Relaxed structures: P213 CoSi(111) on P63mc AlN(0001)B

1 cell of CoSi(111) on 4 of AlN(0001)B, with [1-10] along [11-20]; the film is strained by +0.2% and +0.2% in the plane and +0.0% along its normal. The learned potential PET-MAD placed the film on the substrate, for up to three pairs of terminations. DFT then relaxed up to 6 Å on each side of the interface, with the rest of the substrate held and the rest of the film rigid, and the same atoms of each slab alone.

The interface (36 Al, 20 Co, 36 N and 20 Si atoms), relaxed in r2SCAN+rVV10:
112
Lattice="6.2031 0 0 3.1016 5.3721 0 0 0 48" pbc="T T F"
N 3.1 5.369 6.558
Al 1.361 0.788 7.642
Al 4.839 0.787 7.641
Al 3.099 3.798 7.642
N 3.099 1.789 8.005
Al 6.2 3.582 8.268
N 6.2 1.818 8.474
N 4.672 4.463 8.477
N 7.728 4.463 8.476
Al 3.1 1.791 10.117
Al 6.202 1.767 10.341
Al 4.63 4.489 10.343
Al 7.775 4.49 10.342
N 1.576 0.911 10.866
N 4.624 0.911 10.866
N 3.1 3.551 10.867
N 6.202 3.581 10.884
Al 1.551 0.895 12.769
Al 4.652 0.895 12.769
Al 3.102 3.581 12.769
Al 6.203 3.581 12.769
N 3.102 1.791 13.358
N 6.203 1.791 13.358
N 4.652 4.477 13.358
N 7.754 4.477 13.358
Al 3.102 1.791 15.255
Al 6.203 1.791 15.255
Al 4.652 4.477 15.255
Al 7.754 4.477 15.255
N 1.551 0.895 15.844
N 4.652 0.895 15.844
N 3.102 3.581 15.844
N 6.203 3.581 15.844
Al 1.551 0.895 17.741
Al 4.652 0.895 17.741
Al 3.102 3.581 17.741
Al 6.203 3.581 17.741
N 3.102 1.791 18.33
N 6.203 1.791 18.33
N 4.652 4.477 18.33
N 7.754 4.477 18.33
Al 3.102 1.791 20.227
Al 6.203 1.791 20.227
Al 4.652 4.477 20.227
Al 7.754 4.477 20.227
N 1.551 0.895 20.816
N 4.652 0.895 20.816
N 3.102 3.581 20.816
N 6.203 3.581 20.816
Al 1.551 0.895 22.713
Al 4.652 0.895 22.713
Al 3.102 3.581 22.713
Al 6.203 3.581 22.713
N 3.1 1.795 23.308
N 6.201 1.787 23.308
N 4.657 4.476 23.308
N 7.754 4.477 23.297
Al 3.079 1.8 25.206
Al 6.206 1.766 25.206
Al 4.672 4.492 25.206
Al 7.754 4.477 25.182
N 1.551 0.895 25.795
N 4.624 0.882 25.783
N 3.104 3.613 25.783
N 6.229 3.563 25.783
Al 1.551 0.895 27.734
Al 4.593 0.983 27.667
Al 6.157 3.486 27.667
Al 3.207 3.589 27.667
N 6.162 1.721 28.198
N 3.062 1.862 28.198
N 4.734 4.475 28.198
Si 7.754 4.477 29.395
Co 5.437 1.257 30.094
Co 3.023 2.721 30.095
Co 5.497 4.079 30.095
Si 3.14 0.654 30.874
Si 7.168 2.391 30.874
Si 3.649 5.011 30.873
Co 7.754 4.476 31.666
Si 4.652 2.686 31.753
Co 6.194 1.047 32.64
Co 2.463 2.171 32.64
Co 5.301 4.839 32.64
Si 4.062 0.571 33.404
Si 6.78 3.231 33.404
Si 3.116 4.255 33.404
Co 4.653 2.685 34.086
Si 1.551 0.895 34.327
Co 5.55 0.387 35.16
Co 2.213 3.058 35.159
Co 6.197 4.612 35.16
Si 3.683 1.448 35.924
Si 6.21 2.464 35.924
Si 4.066 4.146 35.924
Co 1.553 0.895 36.608
Si 7.754 4.477 36.865
Co 5.306 1.27 37.654
Co 3.1 2.828 37.656
Co 5.552 3.958 37.655
Si 3.101 0.677 38.454
Si 7.168 2.346 38.453
Si 3.69 5.036 38.454
Co 7.755 4.475 39.121
Si 4.654 2.687 39.353
Co 6.197 0.999 40.162
Co 2.419 2.193 40.162
Co 5.344 4.869 40.163
Si 4.029 0.629 40.965
Si 6.751 3.175 40.968
Si 3.182 4.258 40.963
Co 4.653 2.687 41.479

The strained slab of P213 CoSi(111) alone (20 Co and 20 Si atoms), relaxed in r2SCAN+rVV10:
40
Lattice="6.2031 0 0 3.1016 5.3721 0 0 0 25.6" pbc="T T F"
Si 7.757 4.475 6.709
Co 5.264 1.287 7.575
Co 3.137 2.853 7.577
Co 5.558 3.913 7.576
Si 3.095 0.642 8.079
Si 7.2 2.356 8.079
Si 3.664 5.056 8.08
Co 7.755 4.475 9.002
Si 4.653 2.684 9.226
Co 6.207 1.01 9.973
Co 2.424 2.176 9.974
Co 5.326 4.869 9.973
Si 4.064 0.573 10.746
Si 6.776 3.231 10.745
Si 3.118 4.251 10.746
Co 4.653 2.685 11.465
Si 1.551 0.894 11.675
Co 5.55 0.385 12.511
Co 2.213 3.057 12.51
Co 6.197 4.611 12.511
Si 3.683 1.446 13.275
Si 6.21 2.463 13.275
Si 4.066 4.144 13.274
Co 1.553 0.893 13.958
Si 7.754 4.476 14.216
Co 5.306 1.268 15.005
Co 3.1 2.826 15.006
Co 5.552 3.957 15.005
Si 3.101 0.676 15.804
Si 7.168 2.345 15.804
Si 3.69 5.035 15.805
Co 7.755 4.474 16.472
Si 4.654 2.685 16.703
Co 6.197 0.998 17.513
Co 2.419 2.192 17.513
Co 5.344 4.868 17.514
Si 4.029 0.627 18.316
Si 6.75 3.174 18.318
Si 3.182 4.257 18.314
Co 4.653 2.686 18.83

The interface (36 Al, 20 Co, 36 N and 20 Si atoms), relaxed in r2SCAN+rVV10:
112
Lattice="6.2031 0 0 3.1016 5.3721 0 0 0 50.4" pbc="T T F"
N 3.1 5.369 7.622
Al 1.361 0.788 8.706
Al 4.839 0.787 8.705
Al 3.099 3.798 8.706
N 3.099 1.789 9.07
Al 6.2 3.582 9.332
N 6.2 1.818 9.539
N 4.672 4.463 9.541
N 7.728 4.463 9.54
Al 3.1 1.791 11.181
Al 6.202 1.767 11.405
Al 4.63 4.489 11.407
Al 7.775 4.49 11.407
N 1.576 0.911 11.931
N 4.624 0.911 11.931
N 3.1 3.551 11.931
N 6.202 3.581 11.948
Al 1.551 0.895 13.834
Al 4.652 0.895 13.834
Al 3.102 3.581 13.834
Al 6.203 3.581 13.834
N 3.102 1.791 14.422
N 6.203 1.791 14.422
N 4.652 4.477 14.422
N 7.754 4.477 14.422
Al 3.102 1.791 16.32
Al 6.203 1.791 16.32
Al 4.652 4.477 16.32
Al 7.754 4.477 16.32
N 1.551 0.895 16.908
N 4.652 0.895 16.908
N 3.102 3.581 16.908
N 6.203 3.581 16.908
Al 1.551 0.895 18.805
Al 4.652 0.895 18.805
Al 3.102 3.581 18.805
Al 6.203 3.581 18.805
N 3.102 1.791 19.394
N 6.203 1.791 19.394
N 4.652 4.477 19.394
N 7.754 4.477 19.394
Al 3.102 1.791 21.291
Al 6.203 1.791 21.291
Al 4.652 4.477 21.291
Al 7.754 4.477 21.291
N 1.551 0.895 21.88
N 4.652 0.895 21.88
N 3.102 3.581 21.88
N 6.203 3.581 21.88
Al 1.551 0.895 23.777
Al 4.652 0.895 23.777
Al 3.102 3.581 23.777
Al 6.203 3.581 23.777
N 3.098 1.794 24.365
N 6.202 1.786 24.365
N 4.657 4.478 24.365
N 7.754 4.477 24.359
Al 3.084 1.803 26.26
Al 6.201 1.769 26.26
Al 4.672 4.486 26.26
Al 7.754 4.477 26.253
N 4.624 0.892 26.83
N 3.113 3.607 26.83
N 6.22 3.559 26.83
N 1.551 0.895 26.861
Al 4.584 0.904 28.724
Al 6.23 3.518 28.725
Al 3.143 3.636 28.724
Al 1.55 0.895 28.788
N 6.149 1.712 29.271
N 3.06 1.877 29.272
N 4.747 4.469 29.271
Co 5.591 1.415 31.157
Co 3.082 2.514 31.156
Co 5.29 4.137 31.156
Si 3.668 0.345 31.76
Si 7.178 3.008 31.759
Si 3.117 4.716 31.76
Co 1.552 0.899 32.566
Si 4.655 2.689 32.769
Co 5.323 0.516 33.571
Co 2.438 3.198 33.571
Co 6.204 4.355 33.571
Si 3.111 1.133 34.321
Si 6.774 2.131 34.321
Si 4.078 4.804 34.321
Co 4.654 2.69 35.061
Si 7.757 4.48 35.273
Co 6.199 0.75 36.086
Co 2.203 2.322 36.087
Co 5.563 4.996 36.086
Si 4.067 1.23 36.854
Si 6.212 2.911 36.855
Si 3.685 3.928 36.855
Co 7.757 4.48 37.56
Si 1.553 0.899 37.794
Co 5.552 1.415 38.596
Co 3.101 2.55 38.596
Co 5.309 4.105 38.596
Si 3.684 0.347 39.367
Si 7.168 3.018 39.367
Si 3.113 4.701 39.368
Co 1.555 0.899 40.067
Si 4.655 2.689 40.283
Co 5.344 0.467 41.131
Co 2.389 3.202 41.13
Co 6.234 4.394 41.129
Si 3.142 1.153 41.923
Si 6.743 2.141 41.926
Si 4.085 4.769 41.924
Co 4.656 2.691 42.407
Si 7.752 4.474 42.88

The strained slab of P213 CoSi(111) alone (20 Co and 20 Si atoms), relaxed in r2SCAN+rVV10:
40
Lattice="6.2031 0 0 3.1016 5.3721 0 0 0 25.6" pbc="T T F"
Co 5.473 1.476 6.959
Co 3.192 2.586 6.958
Co 5.294 4.006 6.959
Si 3.624 0.32 7.374
Si 7.219 2.982 7.374
Si 3.115 4.765 7.375
Co 1.551 0.898 8.22
Si 4.653 2.689 8.582
Co 5.339 0.486 9.3
Co 2.402 3.196 9.299
Co 6.217 4.385 9.3
Si 3.106 1.135 10.04
Si 6.772 2.126 10.04
Si 4.08 4.806 10.04
Co 4.653 2.689 10.808
Si 7.755 4.479 10.999
Co 6.2 0.75 11.817
Co 2.2 2.318 11.817
Co 5.558 4.998 11.817
Si 4.065 1.229 12.587
Si 6.21 2.91 12.588
Si 3.683 3.927 12.588
Co 7.754 4.479 13.293
Si 1.551 0.898 13.527
Co 5.55 1.414 14.329
Co 3.099 2.549 14.329
Co 5.307 4.104 14.329
Si 3.682 0.346 15.1
Si 7.166 3.017 15.1
Si 3.111 4.7 15.101
Co 1.552 0.899 15.8
Si 4.653 2.688 16.017
Co 5.342 0.466 16.864
Co 2.387 3.201 16.863
Co 6.232 4.393 16.863
Si 3.14 1.153 17.656
Si 6.741 2.14 17.66
Si 4.083 4.768 17.657
Co 4.654 2.69 18.14
Si 7.75 4.473 18.614

The interface (36 Al, 20 Co, 36 N and 20 Si atoms), relaxed in r2SCAN+rVV10:
112
Lattice="6.2031 0 0 3.1016 5.3721 0 0 0 48" pbc="T T F"
Al 1.517 0.88 7.086
Al 4.677 0.877 7.084
Al 3.097 3.615 7.085
N 6.198 1.747 7.339
N 3.099 1.79 7.307
N 4.606 4.501 7.341
N 7.786 4.497 7.339
Al 6.202 1.835 9.195
Al 4.692 4.454 9.196
Al 7.715 4.454 9.195
Al 3.101 1.791 9.318
N 1.55 0.896 9.808
N 4.652 0.895 9.809
N 3.101 3.581 9.808
N 6.204 3.58 9.855
Al 1.551 0.895 11.719
Al 4.652 0.895 11.719
Al 3.102 3.581 11.719
Al 6.203 3.581 11.719
N 3.102 1.791 12.308
N 6.203 1.791 12.308
N 4.652 4.477 12.308
N 7.754 4.477 12.308
Al 3.102 1.791 14.205
Al 6.203 1.791 14.205
Al 4.652 4.477 14.205
Al 7.754 4.477 14.205
N 1.551 0.895 14.793
N 4.652 0.895 14.793
N 3.102 3.581 14.793
N 6.203 3.581 14.793
Al 1.551 0.895 16.691
Al 4.652 0.895 16.691
Al 3.102 3.581 16.691
Al 6.203 3.581 16.691
N 3.102 1.791 17.279
N 6.203 1.791 17.279
N 4.652 4.477 17.279
N 7.754 4.477 17.279
Al 3.102 1.791 19.177
Al 6.203 1.791 19.177
Al 4.652 4.477 19.177
Al 7.754 4.477 19.177
N 1.551 0.895 19.765
N 4.652 0.895 19.765
N 3.102 3.581 19.765
N 6.203 3.581 19.765
Al 1.551 0.895 21.663
Al 4.652 0.895 21.663
Al 3.102 3.581 21.663
Al 6.203 3.581 21.663
N 3.102 1.791 22.251
N 6.203 1.791 22.251
N 4.652 4.477 22.251
N 7.754 4.477 22.251
Al 7.754 4.477 24.112
Al 3.074 1.786 24.156
Al 6.221 1.77 24.156
Al 4.662 4.503 24.156
N 4.639 0.89 24.703
N 3.104 3.596 24.703
N 6.215 3.573 24.703
N 1.551 0.895 24.858
Al 4.617 0.881 26.562
Al 3.107 3.619 26.561
Al 6.234 3.559 26.561
Al 1.551 0.895 26.932
N 7.754 4.477 27.14
N 6.083 1.8 27.274
N 3.169 1.89 27.274
N 4.705 4.368 27.273
Al 4.654 2.687 28.474
Si 7.756 4.477 28.947
Co 6.143 0.855 29.567
Co 2.325 2.312 29.564
Co 5.496 4.893 29.569
Si 4.032 1.132 30.411
Si 6.313 2.926 30.411
Si 3.617 4.004 30.411
Co 7.754 4.479 31.227
Si 1.553 0.897 31.269
Co 5.571 1.427 32.132
Co 3.103 2.525 32.131
Co 5.287 4.113 32.132
Si 3.682 0.356 32.938
Si 7.159 3.013 32.939
Si 3.118 4.696 32.938
Co 1.552 0.897 33.583
Si 4.654 2.688 33.841
Co 5.315 0.524 34.672
Co 2.449 3.196 34.672
Co 6.197 4.343 34.673
Si 3.109 1.119 35.437
Si 6.785 2.135 35.437
Si 4.066 4.809 35.436
Co 4.655 2.688 36.12
Si 7.754 4.478 36.378
Co 6.202 0.755 37.168
Co 2.205 2.313 37.167
Co 5.552 4.997 37.167
Si 4.067 1.237 37.966
Si 6.203 2.906 37.966
Si 3.691 3.919 37.966
Co 7.755 4.479 38.633
Si 1.553 0.896 38.865
Co 5.521 1.39 39.675
Co 3.096 2.584 39.675
Co 5.345 4.086 39.676
Si 3.649 0.407 40.48
Si 7.13 2.954 40.478
Si 3.182 4.697 40.476
Co 1.551 0.896 40.992

The slab of P63mc AlN(0001)B alone (36 Al and 36 N atoms), relaxed in r2SCAN+rVV10:
72
Lattice="6.2031 0 0 3.1016 5.3721 0 0 0 34.56" pbc="T T F"
Al 4.677 0.877 6.749
Al 3.097 3.615 6.75
Al 1.517 0.88 6.751
N 6.198 1.747 7.004
N 3.099 1.79 6.972
N 4.606 4.501 7.006
N 7.786 4.497 7.004
Al 6.202 1.835 8.86
Al 4.692 4.454 8.861
Al 7.715 4.454 8.86
Al 3.101 1.791 8.983
N 1.55 0.896 9.473
N 4.652 0.895 9.474
N 3.101 3.581 9.473
N 6.204 3.58 9.52
Al 1.551 0.895 11.384
Al 4.652 0.895 11.384
Al 3.102 3.581 11.384
Al 6.203 3.581 11.384
N 3.102 1.791 11.973
N 6.203 1.791 11.973
N 4.652 4.477 11.973
N 7.754 4.477 11.973
Al 3.102 1.791 13.87
Al 6.203 1.791 13.87
Al 4.652 4.477 13.87
Al 7.754 4.477 13.87
N 1.551 0.895 14.459
N 4.652 0.895 14.459
N 3.102 3.581 14.459
N 6.203 3.581 14.459
Al 1.551 0.895 16.356
Al 4.652 0.895 16.356
Al 3.102 3.581 16.356
Al 6.203 3.581 16.356
N 3.102 1.791 16.944
N 6.203 1.791 16.944
N 4.652 4.477 16.944
N 7.754 4.477 16.944
Al 3.102 1.791 18.842
Al 6.203 1.791 18.842
Al 4.652 4.477 18.842
Al 7.754 4.477 18.842
N 1.551 0.895 19.43
N 4.652 0.895 19.43
N 3.102 3.581 19.43
N 6.203 3.581 19.43
Al 1.551 0.895 21.328
Al 4.652 0.895 21.328
Al 3.102 3.581 21.328
Al 6.203 3.581 21.328
N 3.102 1.791 21.916
N 6.203 1.791 21.916
N 4.652 4.477 21.916
N 7.754 4.477 21.916
Al 3.09 1.784 23.818
Al 6.216 1.784 23.819
Al 4.653 4.491 23.819
Al 7.754 4.477 23.796
N 4.653 0.904 24.353
N 3.11 3.577 24.353
N 6.196 3.577 24.353
N 1.551 0.896 24.547
Al 4.653 0.794 26.219
Al 3.014 3.632 26.219
Al 6.292 3.632 26.219
Al 1.551 0.895 26.562
N 7.754 4.477 26.758
N 3.209 1.853 26.961
N 6.097 1.853 26.961
N 4.653 4.353 26.961
Al 4.653 2.686 27.825
